Relaxed structures: amorphous Y50Hf30Al20 oxide

A learned potential made each cell by melting and quenching, and DFT then relaxed it at 0 K.

A cell of the glass, with its volume free (Al7Hf11O61Y19), relaxed in r2SCAN+rVV10:
98
Lattice="10.799 0 0 0 10.799 0 0 0 10.799" pbc="T T T"
Hf 9.397 3.075 0.122
O 10.55 9.748 0.449
O 2.732 1.531 0.799
O 10.751 1.682 0.764
Y 1.971 10.16 0.778
Al 4.032 6.927 1.107
O 5.465 2.972 1.203
O 8.079 2.059 1.266
O 10.389 4.417 1.297
O 2.331 6.814 1.381
O 5.799 0.222 1.482
O 5.121 8.24 1.629
O 8.376 8.636 1.635
Y 1.36 3.048 1.949
O 5.009 5.632 1.923
Hf 4.279 1.498 2.048
O 10.456 7.015 1.963
Al 10.144 8.886 2.018
Hf 7.882 10.704 2.042
O 7.904 5.309 2.28
Al 9.623 5.542 2.412
O 1.069 8.812 2.601
O 3.011 10.557 2.634
Al 1.323 6.949 2.827
Y 7.076 3.344 2.856
Y 6.773 7.179 2.873
O 9.787 10.35 3.06
O 3.338 2.943 3.156
O 1.538 5.152 3.179
Y 4.643 9.454 3.496
O 6.846 9.645 3.48
O 7.813 1.367 3.613
O 4.924 0.933 3.89
O 0.016 3.002 3.879
Y 3.721 5.021 3.893
O 9.939 5.533 4.137
O 4.548 7.235 4.163
Hf 1.407 9.618 4.432
Y 9.937 1.187 4.625
O 1.846 7.316 4.576
Al 0.627 4.495 4.671
Hf 6.638 0.335 4.982
O 1.417 0.729 5.008
O 7.407 3.902 4.974
O 7.329 6.813 4.976
Y 3.414 2.032 5.317
O 3.191 9.417 5.312
Al 3.392 7.67 5.42
O 2.187 4.07 5.456
Hf 8.59 5.388 5.637
O 4.609 4.083 5.769
O 8.361 0.221 5.949
O 0.201 9.229 5.936
O 5.776 9.58 5.915
O 5.539 1.572 6.157
O 10.719 4.908 6.377
O 10.288 1.555 6.884
O 3.832 6.895 6.904
Y 6.336 3.466 7.049
Y 6.561 7.756 7.017
O 8.751 6.774 7.222
Y 1.192 0.029 7.392
O 3.122 1.156 7.442
O 8.52 4.06 7.373
Y 3.116 4.718 7.393
Y 0.187 7.447 7.438
Y 5.006 0.105 7.703
Hf 10.481 3.364 7.728
Hf 8.564 0.343 7.899
O 6.435 5.556 8.036
O 1.826 8.84 8.051
O 1.625 3.209 8.22
O 7.627 9.373 8.21
O 6.914 1.45 8.28
O 5.027 8.782 8.5
O 1.842 6.227 8.567
Hf 3.299 7.779 8.802
O 10.118 10.14 8.76
O 4.477 3.495 8.935
Hf 8.36 5.617 8.945
O 9.503 1.774 9.329
O 10.128 4.412 9.46
O 10.09 6.981 9.451
O 1.454 0.636 9.587
Hf 2.866 2.223 9.601
O 4.626 0.698 9.84
O 7.589 3.908 10.125
Y 8.782 8.645 10.082
Al 10.563 0.483 10.162
O 4.165 6.463 10.191
O 7.356 6.868 10.175
Y 6.54 1.729 10.422
Y 5.599 4.897 10.469
Y 0.964 5.706 10.539
O 3.306 8.899 10.547
Y 5.48 9.446 10.618
O 7.673 10.554 10.699
O 2.121 3.852 10.759

A cell of the glass, with its volume free (Al8Hf11O61Y18), relaxed in r2SCAN+rVV10:
98
Lattice="10.7535 0 0 0 10.7535 0 0 0 10.7535" pbc="T T T"
O 2.955 1.092 0.189
O 1.017 3.595 0.252
O 6.694 3.495 0.39
Al 8.172 4.325 0.419
O 8.272 7.702 0.37
O 7.599 10.542 0.48
O 9.346 3.109 0.826
Al 2.43 4.356 0.906
O 3.989 3.624 1.005
Hf 6.631 8.944 1.012
O 10.596 6.126 1.215
Y 1.952 9.856 1.156
O 5.618 1.427 1.354
Al 3.958 1.855 1.396
O 0.499 0.902 1.499
O 2.907 7.745 1.69
O 10.687 8.686 1.686
O 5.674 6.919 1.819
O 8.053 5.244 1.912
O 4.914 9.536 1.949
Y 9.343 10.569 1.95
Hf 10.544 4.27 1.957
O 1.817 4.463 2.527
Al 4.418 7.957 2.522
Y 9.059 7.153 2.604
Al 6.52 5.683 2.733
O 7.786 9.007 2.792
O 8.345 1.438 2.97
Hf 6.561 2.208 2.984
Y 1.501 6.758 3
O 3.384 1.891 3.061
O 5.759 4.195 3.281
Y 1.27 1.517 3.444
O 1.993 10.155 3.4
O 10.422 3.052 3.673
O 10.367 5.671 3.733
O 10.316 0.169 4.071
O 5.709 0.914 4.112
O 7.303 6.544 4.095
O 4.4 8.095 4.26
Y 3.755 3.772 4.433
Y 3.977 10.379 4.371
O 2.31 5.405 4.778
O 7.351 2.777 4.881
O 1.467 7.872 4.878
Hf 9.164 1.729 4.957
Y 7.203 8.807 5.111
Hf 0.418 4.493 5.197
Hf 0.628 9.598 5.233
O 9.432 8.361 5.464
O 1.565 2.835 5.591
Y 7.13 4.883 5.587
O 4.954 5.308 5.819
O 8.097 0.217 5.859
O 9.407 3.643 6.029
Y 3.386 6.938 5.98
O 5.411 10.04 6.046
O 4.413 2.607 6.065
O 2.311 10.421 6.054
Y 6.187 1.42 6.301
O 10.483 1.118 6.579
O 0.41 5.693 6.778
O 6.504 7.919 7.145
O 8.42 5.876 7.206
Hf 9.975 7.277 7.17
Al 1.12 2.162 7.27
O 0.373 9.134 7.294
O 6.859 3.471 7.474
Y 4.498 4.128 7.67
O 3.619 8.416 7.748
O 3.1 5.861 7.934
Y 9.108 10.592 7.95
Hf 8.805 3.754 8.028
Hf 5.432 9.446 7.961
Hf 2.157 9.825 8.094
O 2.593 3.033 8.235
O 6.801 0.155 8.293
O 0.041 3.254 8.309
O 3.964 0.147 8.501
O 1.473 0.929 8.647
O 8.869 8.367 8.583
Y 1.298 5.012 8.868
Y 7.244 6.825 9.001
O 8.719 1.91 9.056
O 0.132 6.887 9.051
Al 3.254 1.626 9.213
O 4.83 2.61 9.452
O 8.505 4.998 9.621
O 5.367 5.471 9.562
Y 3.676 7.208 9.745
O 5.714 8.435 9.873
O 1.978 8.86 9.915
Y 6.753 1.439 10.1
O 10.159 10.215 10.113
Y 10.733 1.791 10.252
Hf 10.148 8.193 10.363
Al 5.182 4.017 10.52
O 2.586 5.645 10.583

A cell of the glass, with its volume free (Al8Hf11O61Y18), relaxed in r2SCAN+rVV10:
98
Lattice="10.7751 0 0 0 10.7751 0 0 0 10.7751" pbc="T T T"
O 6.996 1.479 0.116
O 1.589 1.913 0.112
O 9.656 9.327 0.168
O 3.603 9.907 0.229
O 8.138 4.794 0.449
O 5.539 3.536 0.472
Y 3.193 3.61 0.721
O 4.079 1.489 0.944
Hf 9.947 5.651 0.876
Y 0.268 0.212 1.036
Hf 6.124 5.476 1.141
O 6.332 7.529 1.15
Y 8.642 2.62 1.226
Hf 7.935 8.743 1.195
Al 5.814 1.708 1.411
Y 2.854 7.361 1.638
O 4.132 5.492 1.75
O 8.96 7.146 1.82
Al 4.064 10.51 1.876
O 0.769 6.436 1.991
O 5.783 0.067 2.241
O 9.949 1.424 2.401
O 2.026 3.404 2.57
O 9.942 4.323 2.567
O 1.044 9.365 2.618
O 4.062 8.849 2.714
O 6.946 2.305 2.767
O 8.616 9.568 2.849
O 6.598 5.421 3.051
O 2.919 0.425 3.152
Hf 1.039 4.96 3.436
Y 10.245 8.082 3.382
O 4.483 3.168 3.715
O 2.587 6.246 3.879
Y 7.26 0.048 3.998
Al 1.708 10.06 4.146
Hf 2.764 2.202 4.188
Y 10.343 2.15 4.329
Al 6.097 2.792 4.263
Y 4.676 5.372 4.262
Al 4.44 8.893 4.408
Y 8.242 5.395 4.597
O 10.579 6.06 4.727
O 1.187 0.809 4.96
O 1.427 3.632 5.029
O 8.828 0.959 5.113
O 8.006 7.604 5.079
O 4.809 7.366 5.18
O 2.942 9.308 5.205
O 6.705 4.047 5.285
O 0.411 8.963 5.274
O 5.744 9.701 5.303
O 6.221 1.477 5.385
O 9.513 3.721 5.6
Y 2.383 7.191 5.902
O 3.572 1.852 5.99
Al 10.565 4.996 6.391
Hf 6.501 8.024 6.429
O 3.667 5.278 6.459
Y 8.016 2.325 6.619
Y 9.692 7.923 6.631
Y 4.913 0.421 6.939
O 9.028 5.8 6.916
O 0.656 6.535 7.104
Y 0.86 0.007 7.159
O 6.4 6.215 7.203
O 7.872 9.014 7.431
Y 3.045 3.346 7.483
O 9.811 1.17 7.704
O 0.687 4.188 7.749
O 6.768 1.049 8.076
O 2.82 7.078 8.105
O 3.13 10.217 8.063
O 10.44 9.18 8.234
O 1.733 1.673 8.282
O 5.244 4.033 8.291
Hf 4.651 5.96 8.259
O 5.148 8.237 8.372
O 8.013 3.377 8.71
Y 8.007 5.531 8.776
O 4.331 1.749 8.867
Hf 1.21 5.824 8.991
Y 8.449 10.577 9.039
Y 10.763 2.586 9.196
Hf 6.182 2.594 9.347
O 2.94 4.78 9.411
Hf 3.053 8.651 9.365
O 9.929 6.756 9.726
O 6.174 6.16 9.819
Al 0.018 8.532 9.846
Hf 2.869 0.777 9.868
O 1.32 10.029 9.931
Al 5.809 7.938 10.138
O 7.037 9.23 10.188
O 1.485 7.537 10.284
O 9.608 1.308 10.508
O 0.38 4.522 10.456
O 4.118 7.423 10.542

A cell of the glass, with its volume free (Al7Hf11O61Y19), relaxed in r2SCAN+rVV10:
98
Lattice="10.8747 0 0 0 10.8747 0 0 0 10.8747" pbc="T T T"
O 6.412 1.399 0.158
Hf 7.423 10.379 0.185
O 2.523 4.548 0.283
Al 9.399 4.592 0.266
Hf 2.038 6.498 0.267
O 6.413 8.555 0.309
Al 8.188 2.201 0.438
Al 7.632 7.241 0.62
O 6.282 6.073 0.755
Y 2.974 0.423 0.859
O 9.953 2.951 0.936
Hf 4.818 7.603 1.419
O 0.822 7.661 1.422
O 8.9 0.52 1.454
O 4.859 3.675 1.537
Hf 10.809 1.153 1.562
Al 5.78 2.153 1.612
O 8.883 5.305 1.776
O 3.321 6.347 1.943
O 8.466 7.989 1.977
O 7.417 2.672 2.12
O 4.55 1.16 2.266
O 3.95 9.276 2.266
O 1.205 10.614 2.305
O 1.793 2.274 2.485
Hf 10.108 6.884 2.505
O 6.782 10.231 2.465
Y 6.498 4.929 2.792
Y 3.011 4.274 2.948
O 0.546 5.247 2.97
O 5.817 7.096 3.162
Y 1.925 8.691 3.243
Y 9.63 3.792 3.414
O 10.313 1.611 3.561
Hf 5.068 10.553 3.593
Y 8.228 0.658 3.679
Hf 7.404 8.108 4.015
Hf 1.476 0.978 4.121
O 8.776 6.578 4.079
O 0.15 7.647 4.133
O 4.889 4.517 4.249
O 7.694 4.038 4.446
O 3.283 0.11 4.489
O 2.754 7.019 4.484
O 6.294 1.001 4.719
O 8.503 9.668 4.787
Hf 1.097 5.924 4.91
O 1.004 9.99 4.906
O 5.651 9.155 4.954
O 2.234 4.215 5.115
O 10.429 4.544 5.324
Y 4.725 6.954 5.501
O 6.877 7.025 5.646
Y 5.969 3.054 5.784
O 1.388 1.609 5.993
Y 8.398 5.491 6.074
Y 10.31 8.926 6.111
O 9.167 2.112 6.151
Y 2.583 10.38 6.628
Y 6.706 10.554 6.642
Hf 0.021 2.966 6.651
O 0.884 6.83 6.715
Al 2.975 4.031 6.773
O 4.117 2.749 6.961
O 3.575 5.683 7.048
O 3.428 8.304 7.163
O 6.969 4.362 7.332
O 9.164 7.303 7.376
O 4.596 10.661 7.441
O 6.602 1.639 7.487
O 8.788 9.896 7.518
Al 2.443 6.936 7.593
O 0.769 9.773 7.696
O 9.667 4.413 7.785
O 1.569 3.929 7.873
Y 8.364 2.611 8.227
O 10.641 2.026 8.468
O 6.274 7.372 8.455
Y 10.565 6.136 8.59
Hf 8.02 8.371 8.704
Y 4.855 1.516 8.851
Y 4.708 8.906 9.015
O 6.697 9.999 9.061
Y 10.333 10.788 9.089
O 1.716 6.837 9.178
Y 6.536 5.323 9.275
O 5.098 3.823 9.556
O 8.583 1.099 9.929
Y 1.152 3.082 9.893
O 8.495 6.625 10.044
O 4.092 10.598 10.144
O 8.065 3.774 10.306
O 8.985 9.292 10.271
O 3.195 2.215 10.381
O 0.065 5.148 10.547
O 3.709 7.577 10.596
O 0.856 0.868 10.697
Al 4.007 3.709 10.851

A cell of the glass, with its volume free (Al8Hf11O61Y18), relaxed in r2SCAN+rVV10:
98
Lattice="10.7521 0 0 0 10.7521 0 0 0 10.7521" pbc="T T T"
Y 7.944 7.791 0.021
Al 5.111 0.214 0.094
Y 7.995 1.177 0.062
Y 3.363 7.918 0.125
O 10.378 1.722 0.169
O 10.1 8.02 0.258
O 1.652 9.563 0.696
O 5.1 9.31 0.773
O 1.223 4.032 1.013
O 6.851 6.023 1.066
O 1.682 6.815 1.161
O 9.605 5.05 1.424
O 6.027 1.003 1.462
O 8.187 2.957 1.544
O 4.095 4.557 1.453
Hf 10.335 3.087 1.649
O 1.931 1.678 1.673
Al 2.03 10.721 1.918
O 8.735 0.092 1.996
O 4.192 7.148 2.082
Y 0.238 8.246 2.191
Y 4.023 2.333 2.546
Hf 5.588 5.668 2.587
Al 7.168 0.411 2.671
Y 2.417 5.522 2.825
Hf 5.024 8.879 2.843
O 3.471 10.264 2.801
O 5.817 3.678 3.075
Al 9.356 5.674 3.094
O 9.154 7.399 3.103
O 0.824 10.257 3.146
Al 7.473 3.204 3.179
O 10.377 2.599 3.499
O 6.215 7.298 3.701
O 6.587 9.901 3.674
O 0.186 5.279 3.84
O 7.613 1.604 3.924
O 2.62 3.536 3.893
O 8.106 4.698 3.921
O 1.521 7.42 3.869
Y 9.805 0.591 3.962
O 4.303 5.61 4.389
O 4.535 1.592 4.45
Y 2.265 9.375 4.633
O 4.198 8.543 4.665
Al 0.478 6.566 5.137
Y 7.921 8.199 5.106
O 9.624 9.59 5.107
Y 0.758 3.401 5.211
Al 4.946 7.031 5.254
Y 6.177 0.765 5.571
Y 4.238 3.509 5.559
O 9.381 6.445 5.766
O 0.014 1.154 6.003
O 6.55 3.349 6.032
Hf 7.922 4.83 6.099
O 6.503 6.526 6.117
O 0.843 8.022 6.202
O 1.231 5.427 6.332
O 6.567 9.536 6.436
O 9.524 3.772 6.528
O 2.187 10.076 6.711
O 2.284 2.976 6.789
Hf 10.623 9.991 6.828
O 4.11 7.29 6.914
O 7.478 1.157 7.296
O 4.837 1.771 7.256
O 8.931 8.657 7.361
O 4.325 4.733 7.497
Hf 2.424 8.175 7.702
Y 10.136 6.965 7.825
Hf 2.316 4.605 7.944
Y 10.116 2.297 8.067
Hf 6.421 2.728 8.113
O 7.096 4.901 8.078
Hf 5.622 6.418 8.083
Y 3.265 0.612 8.201
Hf 7.53 9.964 8.167
O 9.574 0.164 8.302
O 0.584 8.873 8.51
O 1.733 6.542 8.812
O 6.695 7.95 8.903
O 1.298 1.126 8.997
O 3.439 9.218 9.014
O 0.649 3.889 9.098
O 8.268 2.725 9.271
O 6.194 0.511 9.472
O 9.108 6.099 9.568
O 3.105 3.734 9.698
O 4.545 6.201 9.85
O 5.848 3.552 10.021
Y 10.635 10.058 10.135
O 8.319 9.84 10.18
O 3.629 1.12 10.505
Hf 1.825 2.389 10.476
Al 4.458 4.529 10.465
Y 7.824 4.539 10.465
Y 0.384 5.76 10.591
